Relaxed structures: amorphous Si41Al34Sr17Y8 oxide

A learned potential made each cell by melting and quenching, and set its density. DFT then relaxed only the atoms.

A cell of the glass (Al10O49Si13Sr5Y2), relaxed in r2SCAN:
79
Lattice="10.3596 0 0 0 10.3596 0 0 0 10.3596" pbc="T T T"
Sr 9.079 2.546 0.085
O 4.681 0.477 0.354
Al 3.276 4.231 0.366
O 0.986 1.106 0.769
Y 8.28 6.131 0.782
Si 0.547 9.845 0.758
O 4.975 3.885 1.117
O 1.996 3.437 1.191
O 9.374 9.866 1.276
O 7.559 4.203 1.5
O 6.916 8.459 1.463
O 5.973 6.183 1.681
O 1.485 8.929 1.66
Si 1.663 2.058 1.929
Al 4.46 0.356 2.098
Si 6.108 4.62 2.08
Al 5.508 7.734 2.401
Al 8.372 8.972 2.369
O 2.986 1.272 2.461
O 4.205 8.962 2.538
O 9.139 7.34 2.613
Al 2.535 8.321 2.88
O 0.57 2.25 3.106
O 5.702 0.948 3.185
O 2.768 6.62 3.195
O 6.076 4.635 3.723
O 7.741 9.718 3.772
O 8.095 1.918 4.128
O 0.465 5.771 4.137
Si 9.552 6.769 4.128
O 5.811 7.33 4.102
Si 6.977 0.716 4.159
Al 9.826 1.827 4.43
Si 2.139 5.678 4.388
O 2.032 8.959 4.436
O 2.75 4.192 4.497
Si 6.51 5.979 4.63
O 8.163 6.004 4.579
Sr 2.603 1.821 4.828
O 0.168 0.336 4.956
O 9.898 8.082 5.005
Si 0.68 9.218 5.317
O 6.491 0.721 5.763
O 9.991 2.895 5.829
O 2.577 6.234 5.869
O 6.034 5.621 6.135
O 3.854 0.26 6.15
O 4.902 2.733 6.178
Sr 7.487 3.449 6.223
Sr 3.786 8.211 6.204
Si 5.101 1.17 6.537
Y 3.669 4.488 6.793
O 1.136 9.138 6.856
O 2.087 2.854 6.987
Si 0.495 3.154 7.205
O 8.301 5.566 7.433
O 0.432 4.75 7.542
Al 6.581 5.862 7.998
O 4.737 6.388 8.146
O 5.163 1.017 8.176
Si 9.652 5.613 8.328
O 10.354 2.253 8.432
Al 1.023 8.304 8.386
O 6.334 4.202 8.494
O 10.202 7.091 8.62
O 2.727 7.912 8.562
Sr 2.351 1.156 8.783
O 3.814 3.325 9.296
O 7.149 6.891 9.414
Si 3.798 7.006 9.371
O 6.818 9.776 9.369
Si 5.864 0.661 9.613
O 0.744 9.576 9.551
Al 5.537 3.349 9.727
O 9.374 4.915 9.793
O 6.658 2.01 10.034
Al 6.39 8.293 10.096
O 3.086 5.863 10.246
O 4.711 7.954 10.312

A cell of the glass (Al11O50Si12Sr5Y3), relaxed in r2SCAN:
81
Lattice="10.4329 0 0 0 10.4329 0 0 0 10.4329" pbc="T T T"
O 4.321 5.986 0.049
O 1.557 6.273 0.199
Sr 6.389 2.71 0.444
O 0.209 1.41 0.554
O 3.637 2.484 0.698
O 8.683 9.811 0.703
O 7.03 5.11 0.808
O 9.431 5.858 0.957
O 0.954 4.071 1.255
Si 0.58 5.674 1.294
Al 5.494 5.827 1.31
Al 0.023 2.681 1.688
Sr 3.861 8.656 1.937
O 5.813 7.331 2.032
O 8.753 3.077 2.212
O 2.651 0.748 2.289
Si 3.615 2.073 2.28
Si 8.97 9.643 2.349
O 5.193 4.618 2.575
O 0.074 9.665 2.689
O 5.076 1.649 2.797
O 0.558 6.267 2.844
O 8.227 8.315 2.85
O 8.261 0.558 3.048
O 3.069 6.027 3.037
O 3.043 3.3 3.191
Sr 8.316 5.586 3.275
O 0.149 1.923 3.353
Si 8.942 1.975 3.422
Al 6.572 8.083 3.406
Si 3.887 4.684 3.522
O 5.661 9.523 3.509
O 2.145 8.371 3.708
Si 1.82 6.809 3.812
Y 1.471 0.071 4.055
Al 5.239 0.578 4.211
O 6.764 6.849 4.627
O 8.388 2.588 4.795
O 3.728 0.178 5.14
O 4.06 4.826 5.117
O 1.625 6.25 5.306
O 6.085 1.519 5.422
O 4.641 8.196 5.916
Si 7.575 1.777 5.974
Al 2.652 5.166 6.196
Al 6.116 7.233 6.229
O 8.316 0.397 6.286
O 2.081 3.536 6.275
O 1.085 1.123 6.38
Si 3.85 9.499 6.367
O 10.003 8.994 6.721
O 2.304 9.192 6.849
Sr 5.086 3.4 6.868
O 7.314 8.375 6.862
Si 8.476 9.409 7.093
Si 1.268 2.546 7.228
O 7.464 2.806 7.201
O 5.847 5.828 7.233
Al 0.828 10.067 7.252
O 10.25 3.055 7.654
O 4.556 10.181 7.73
O 3.066 5.547 7.901
Al 8.715 3.17 8.417
O 2.181 2.411 8.62
O 4.567 7.718 8.637
Al 4.831 5.907 8.654
Sr 2.002 7.604 8.747
O 8.466 9.8 8.7
O 0.591 10.321 8.974
O 4.941 4.027 9.122
O 8.544 4.748 9.119
Si 4.692 9.24 9.088
O 8.428 1.938 9.629
Al 9.49 0.534 9.851
Y 2.916 4.287 9.926
O 7.796 7.24 9.867
Al 7.588 8.933 9.974
O 3.354 9.504 10.027
O 5.975 9.591 10.005
Y 2.17 0.892 10.228
Si 8.197 5.754 10.292

A cell of the glass (Al10O49Si13Sr5Y2), relaxed in r2SCAN:
79
Lattice="10.3596 0 0 0 10.3596 0 0 0 10.3596" pbc="T T T"
O 0.975 6.983 0.189
Sr 4.775 1.225 0.283
Si 8.41 1.4 0.439
Si 4.626 5.288 0.477
Sr 6.618 7.801 0.615
O 4.243 6.814 0.825
Y 2.716 8.303 0.803
O 8.944 6.657 0.954
O 2.728 0.253 1.142
O 9.286 2.544 1.322
Sr 7.682 4.452 1.34
O 7.785 0.213 1.368
Si 0.129 6.533 1.539
O 0.235 4.86 1.745
O 4.781 4.428 1.836
O 1.461 2.438 2.006
Si 0.123 3.294 2.197
Si 2.226 1.054 2.449
O 5.55 9.55 2.589
O 0.762 7.488 2.677
Al 7.262 9.98 2.927
O 3.042 8.623 3.043
O 7.851 8.356 3.216
O 3.537 1.645 3.297
O 6.632 3.341 3.297
O 6.484 6.139 3.286
O 1.275 0.157 3.406
Al 5.444 4.702 3.417
O 9.958 3.279 3.728
Si 4.484 9.001 3.693
Al 1.318 8.731 3.947
O 7.581 0.922 4.076
O 8.808 5.863 4.128
Si 7.655 6.996 4.067
Si 6.891 2.334 4.535
O 4.919 7.745 4.608
O 4.525 4.534 4.849
Si 4.008 1.362 4.85
Al 9.155 4.345 4.893
O 10.188 8.974 4.892
O 4.319 10.131 4.859
Sr 10.03 1.103 5.039
O 5.454 2.025 5.245
O 7.899 3.157 5.54
O 7.685 7.621 5.724
O 2.278 8.52 5.703
O 2.841 1.707 5.907
Al 3.842 7.741 5.963
Al 9.19 8.636 6.249
O 10.133 4.66 6.262
Si 4.488 5.071 6.35
O 3.388 6.2 6.547
O 5.994 5.621 6.777
O 8.908 10.221 6.954
Al 6.608 7.228 7.157
O 5.079 8.219 7.315
Al 1.51 8.723 7.286
O 10.187 2.332 7.48
O 4.161 3.931 7.498
O 10.337 7.908 7.452
Al 2.704 1.139 7.554
O 1.232 0.101 7.66
Si 0.005 3.928 7.664
O 4.153 0.242 7.917
Al 9.923 0.703 8.096
Sr 6.937 3.735 8.146
O 1.49 4.39 8.19
O 7.611 7.391 8.55
O 2.765 8.425 8.541
Si 4.266 9.104 8.469
Si 2.946 3.836 8.624
O 9.255 4.535 8.714
O 2.815 2.255 8.899
Y 9.58 6.667 9.086
O 9.395 0.724 9.727
O 3.462 4.566 9.953
O 4.851 9.173 9.956
O 6.071 5.263 10.078
O 7.17 2.272 10.189

A cell of the glass (Al11O50Si12Sr5Y3), relaxed in r2SCAN:
81
Lattice="10.4329 0 0 0 10.4329 0 0 0 10.4329" pbc="T T T"
O 6.182 3.541 0.038
Si 7.702 0.396 0.133
O 0.877 4.974 0.081
O 9.003 1.328 0.162
O 2.569 6.946 0.163
Sr 4.962 7.307 0.541
Y 3.124 1.237 0.558
Al 9.238 7.971 0.636
Y 10.374 2.953 0.844
O 4.159 5.033 0.951
O 0.512 8.535 0.974
Al 2.331 5.241 1.127
O 6.629 0.485 1.345
Si 5.221 3.834 1.296
O 1.984 3.46 1.706
O 4.375 2.528 1.759
O 8.953 7.072 2.08
O 2.523 0.888 2.605
O 6.099 4.09 2.646
O 1.987 6.042 2.67
Si 6.604 0.098 2.925
O 5.797 9.084 2.948
Al 2.77 2.573 3.006
O 9.683 3.2 2.953
Y 0.382 7.605 3.219
O 4.673 6.811 3.412
O 8.124 10.262 3.406
Sr 8.139 5.177 3.629
O 5.887 1.209 3.789
O 0.197 9.68 3.938
Al 5.638 2.931 3.962
Al 3.034 6.441 4.032
Si 5.692 7.874 4.062
O 1.436 2.789 4.447
Si 10.205 2.832 4.43
O 3.878 3.009 4.392
O 7.14 7.322 4.461
Si 9.296 10.317 4.525
O 2.199 7.875 4.579
Sr 2.438 10.213 4.771
O 9.634 1.404 4.986
O 9.795 6.923 5.075
O 6.67 3.612 5.165
O 2.736 5.348 5.388
O 5.048 8.475 5.414
Al 2.639 3.643 5.546
O 9.699 3.94 5.505
Al 8.382 7.731 5.665
O 8.795 9.477 5.853
Sr 1.298 6.87 6.711
Al 6.32 3.812 6.822
Si 4.908 8.913 6.946
O 2.248 3.077 7.144
O 5.702 5.428 7.102
O 3.324 9.076 7.133
O 5.709 10.306 7.07
Al 9.458 3.833 7.236
O 7.755 7.222 7.199
O 1.531 0.546 7.614
O 5.507 2.468 7.567
O 10.164 2.341 7.826
O 7.792 3.919 7.857
Si 6.448 6.603 7.903
O 10.344 5.135 8.027
Si 1.335 2.114 8.06
O 5.383 7.862 8.107
Si 5.535 1.023 8.227
Sr 9.501 10.259 8.173
Al 2.633 9.9 8.505
O 1.246 8.592 8.764
O 4.104 0.673 8.947
O 6.848 0.745 9.192
O 6.708 6.085 9.437
Al 7.326 4.412 9.537
Si 10.077 5.473 9.6
O 1.553 2.116 9.686
O 9.611 6.982 9.688
O 8.943 4.427 10.225
Si 1.696 8.277 10.326
O 2.813 9.519 10.34
O 8.238 9.283 10.401

A cell of the glass (Al10O50Si13Sr6Y2), relaxed in r2SCAN:
81
Lattice="10.4752 0 0 0 10.4752 0 0 0 10.4752" pbc="T T T"
O 9.025 4.432 0.002
Si 4.634 1.806 0.157
Si 7.476 4.861 0.238
Al 6.726 7.922 0.327
Si 2.227 5.082 0.573
O 3.349 1.024 0.68
Al 10.115 3.252 0.677
O 1.246 3.839 0.827
O 1.622 6.494 1.148
Si 0.408 7.618 1.077
O 1.231 9.001 1.34
Sr 7.673 0.904 1.362
O 5.563 2.348 1.394
Sr 3.721 7.968 1.408
O 3.542 4.955 1.599
O 6.848 4.724 1.681
O 6.48 8.271 2.02
O 9.351 2.66 2.161
O 9.836 7.147 2.216
Y 1.871 0.397 2.265
Al 5.971 3.54 2.59
Si 3.646 5.221 3.226
O 5.81 0.088 3.321
O 3.334 9.528 3.285
O 8.434 10.097 3.27
Al 6.918 9.166 3.472
Si 8.803 3.112 3.609
O 3.714 6.757 3.602
O 7.176 2.923 3.731
O 3.495 1.543 3.773
O 4.943 4.362 3.76
Al 9.629 6.384 3.778
Si 4.321 0.181 3.91
O 9.125 4.659 3.91
O 2.415 4.463 4.008
O 0.526 10.467 3.991
Si 9.478 0.188 4.426
O 9.259 1.873 4.624
O 0.677 6.354 4.707
O 8.445 7.215 4.757
Si 1.5 5.073 5.231
O 6.58 8.847 5.256
Sr 2.47 8.09 5.4
Sr 6.856 5.391 5.47
O 4.442 10.349 5.585
Sr 3.511 2.861 5.741
O 0.802 3.729 5.774
O 8.911 10.012 5.806
Al 8.3 8.287 6.174
O 2.529 5.563 6.414
Si 5.464 9.317 6.354
Sr 7.669 1.938 6.554
O 8.531 4.38 6.933
O 4.61 8.107 6.962
O 5.592 3.094 7.148
Al 10.184 3.819 7.14
O 7.094 7.17 7.337
O 9.527 7.931 7.416
O 6.288 10.113 7.543
O 10.077 2.197 7.763
O 1.742 7.733 7.933
O 0.351 5.142 8.097
O 5.027 5.409 8.089
Al 1.908 5.99 8.081
Al 5.48 7.096 8.197
Y 8.867 6.134 8.468
Al 0.293 8.511 8.529
Si 5.395 3.9 8.552
O 0.157 10.225 8.687
O 8.132 0.921 8.77
Si 9.821 1.092 8.903
Si 6.846 10.42 9.054
O 4.383 2.992 9.508
O 6.738 4.044 9.498
O 2.662 5.382 9.541
O 5.269 7.765 9.822
O 5.741 0.763 9.903
O 10.272 7.611 10.021
O 7.48 9.325 10.036
O 7.527 6.438 10.293
O 10.007 1.663 10.405

A cell of the glass (Al11O50Si12Sr5Y3), relaxed in r2SCAN:
81
Lattice="10.4329 0 0 0 10.4329 0 0 0 10.4329" pbc="T T T"
Al 10.079 5.524 0.061
O 7.73 2.028 0.3
O 5.644 7.814 0.274
O 0.711 8.696 0.359
Sr 1.388 2.782 0.537
O 9.53 3.939 0.671
O 2.805 7.058 0.746
Si 6.381 6.541 0.896
O 8.63 9.12 0.905
Sr 5.714 3.31 1.073
Sr 4.831 9.96 1.203
Si 1.363 7.525 1.297
Si 8.769 2.705 1.418
Al 3.618 5.546 1.447
O 0.405 6.272 1.466
O 5.377 5.623 1.815
O 9.857 1.598 1.872
O 7.637 6.943 1.898
O 3.183 3.841 2.11
Si 8.025 8.465 2.312
O 4.635 1.704 2.472
O 7.85 3.275 2.637
O 1.617 8.402 2.711
O 2.037 1.496 2.811
O 6.676 9.245 2.766
Si 3.338 2.454 3.058
Y 0.44 0.068 3.171
O 3.257 6.352 3.175
O 4.053 8.968 3.373
O 9.124 8.712 3.501
Si 2.907 7.855 3.614
Al 7.969 4.001 4.231
Al 5.599 9.221 4.163
O 8.829 5.429 4.555
O 3.372 2.933 4.665
O 5.894 0.248 5.05
O 6.407 3.966 5.091
Sr 4.459 5.345 5.061
O 2.566 7.817 5.184
O 0.412 9.831 5.232
O 5.732 7.881 5.315
Al 9.368 8.777 5.322
O 8.694 2.941 5.606
O 8.452 10.271 5.9
O 0.922 2.176 6.04
O 0.046 7.268 6.021
Si 6.935 0.272 6.244
Al 2.682 2.433 6.198
Al 9.144 5.929 6.159
O 8.159 7.591 6.267
Si 1.595 7.587 6.468
Si 10.005 2.949 6.563
Al 7.004 3.453 6.655
Si 6.618 7.956 6.679
O 0.061 4.521 6.776
O 3.161 1.027 7.136
O 6.896 1.66 7.158
O 2.276 6.274 7.171
O 7.986 4.952 7.308
O 6.541 9.479 7.339
Y 0.738 0.183 7.407
O 2.855 3.753 7.452
O 1.753 8.729 7.574
O 5.984 6.907 7.737
Al 1.47 4.88 7.833
O 9.632 2.073 7.903
O 5.711 4.092 7.91
Al 6.751 5.486 8.449
Al 4.151 3.808 8.742
Si 3.325 0.913 8.801
Y 8.121 0.928 8.95
O 9.513 9.679 8.941
Sr 3.794 7.67 8.99
O 1.76 1.061 9.245
O 4.17 2.195 9.42
O 0.905 4.859 9.441
O 4.032 10.032 9.361
O 9.392 7.014 9.714
O 3.915 4.887 10.076
Si 9.635 8.558 10.131
O 6.931 5.495 10.167
